Relaxed crystal structures

Ga3AlN4 (Cmc21), relaxed in HSE06:
{"group": "Cmc2_1", "cell": {"a": 6.329, "b": 10.958, "c": 5.131}, "sites": [["Al", "4a", 0, 0.0825, 0], ["Ga", "4a", 0, 0.5836, 0.0008], ["Ga", "8b", 0.2516, 0.3337, 0.0007], ["N", "4a", 0, 0.0796, 0.3706], ["N", "4a", 0, 0.5836, 0.38], ["N", "8b", 0.2557, 0.3349, 0.382]]}

ScGa3N4 (Cmc21), relaxed in HSE06:
{"group": "Cmc2_1", "cell": {"a": 6.558, "b": 11.318, "c": 5.208}, "sites": [["Sc", "4a", 0, 0.0881, -0.005], ["Ga", "4a", 0, 0.5849, -0.0048], ["Ga", "8b", 0.2477, 0.3329, -0.0017], ["N", "4a", 0, 0.0876, 0.3986], ["N", "4a", 0, 0.5824, 0.3745], ["N", "8b", 0.2371, 0.3288, 0.372]]}

Ga3AlN4 (Amm2), relaxed in HSE06:
{"group": "Amm2", "cell": {"a": 3.162, "b": 7.718, "c": 7.619}, "sites": [["Al", "2a", 0, 0, 0.174], ["Ga", "2a", 0, 0, 0.8187], ["Ga", "4e", 0.5, 0.1792, 0.495], ["N", "4d", 0, 0.181, 0.002], ["N", "2b", 0.5, 0, 0.3071], ["N", "2b", 0.5, 0, 0.6791]]}

ScGa3N4 (Cmcm), relaxed in HSE06:
{"group": "Cmcm", "cell": {"a": 7.798, "b": 7.907, "c": 6.541}, "sites": [["Sc", "4c", 0, 0.1775, 0.25], ["Ga", "4c", 0, 0.8158, 0.25], ["Ga", "8e", 0.3235, 0, 0], ["N", "8g", 0.1892, -0.0136, 0.25], ["N", "8f", 0, 0.3217, -0.0112]]}

Pb3WN4 (I-43m), relaxed in HSE06:
{"group": "I-43m", "cell": {"a": 6.526}, "sites": [["W", "2a", 0, 0, 0], ["Pb", "6b", 0, 0.5, 0.5], ["N", "8c", 0.1653, 0.1653, 0.1653]]}

Pb3WN4 (R3m), relaxed in HSE06:
{"group": "R3m", "cell": {"a": 10.484, "c": 5.411}, "sites": [["Pb", "9b", 0.1129, 0.8871, 0], ["W", "3a", 0, 0, 0.5887], ["N", "3a", 0, 0, 0.2343], ["N", "9b", 0.2405, 0.7595, 0.4002]]}

Be3WN4 (I-42m), relaxed in HSE06:
{"group": "I-42m", "cell": {"a": 4.145, "c": 8.247}, "sites": [["W", "2a", 0, 0, 0], ["Be", "2b", 0, 0, 0.5], ["Be", "4d", 0, 0.5, 0.25], ["N", "8i", 0.2583, 0.2583, 0.129]]}

Be3WN4 (P-43m), relaxed in HSE06:
{"group": "P-43m", "cell": {"a": 4.14}, "sites": [["W", "1a", 0, 0, 0], ["Be", "3c", 0, 0.5, 0.5], ["N", "4e", 0.258, 0.258, 0.258]]}

Ga3AlN4 (Cmcm), relaxed in HSE06:
{"group": "Cmcm", "cell": {"a": 7.716, "b": 7.623, "c": 6.321}, "sites": [["Al", "4c", 0, 0.1772, 0.25], ["Ga", "4c", 0, 0.8219, 0.25], ["Ga", "8e", 0.3209, 0, 0], ["N", "8g", 0.181, 0.0067, 0.25], ["N", "8f", 0, 0.3141, 0.0053]]}

GaAl3N4 (Cmcm), relaxed in HSE06:
{"group": "Cmcm", "cell": {"a": 7.498, "b": 7.577, "c": 6.235}, "sites": [["Ga", "4c", 0, 0.1782, 0.25], ["Al", "4c", 0, 0.8224, 0.25], ["Al", "8e", 0.3234, 0, 0], ["N", "8g", 0.1871, -0.0068, 0.25], ["N", "8f", 0, 0.3183, -0.0055]]}

Ga3AlN4 (P21/m), relaxed in HSEsol:
{"group": "P2_1/m", "cell": {"a": 12.838, "b": 3.181, "c": 4.569, "beta": 90.6}, "sites": [["Al", "2e", 0.0746, 0.25, 0.5873], ["Ga", "2e", 0.184, 0.75, 0.0972], ["Ga", "2e", 0.3094, 0.25, 0.6013], ["Ga", "2e", 0.4225, 0.75, 0.1021], ["N", "2e", 0.072, 0.75, 0.366], ["N", "2e", 0.1848, 0.25, 0.8533], ["N", "2e", 0.3071, 0.75, 0.3588], ["N", "2e", 0.4248, 0.25, 0.8615]]}

Ga3AlN4 (Pmn21), relaxed in HSE06:
{"group": "Pmn2_1", "cell": {"a": 6.474, "b": 5.324, "c": 5.901}, "sites": [["Al", "2a", 0, 0.3442, 0.16], ["Ga", "2a", 0, 0.6528, 0.6667], ["Ga", "4b", 0.2515, 0.1542, 0.8292], ["N", "2a", 0, 0.3517, 0.8306], ["N", "2a", 0, 0.6419, 0.3201], ["N", "4b", 0.2456, 0.1544, 0.1756]]}
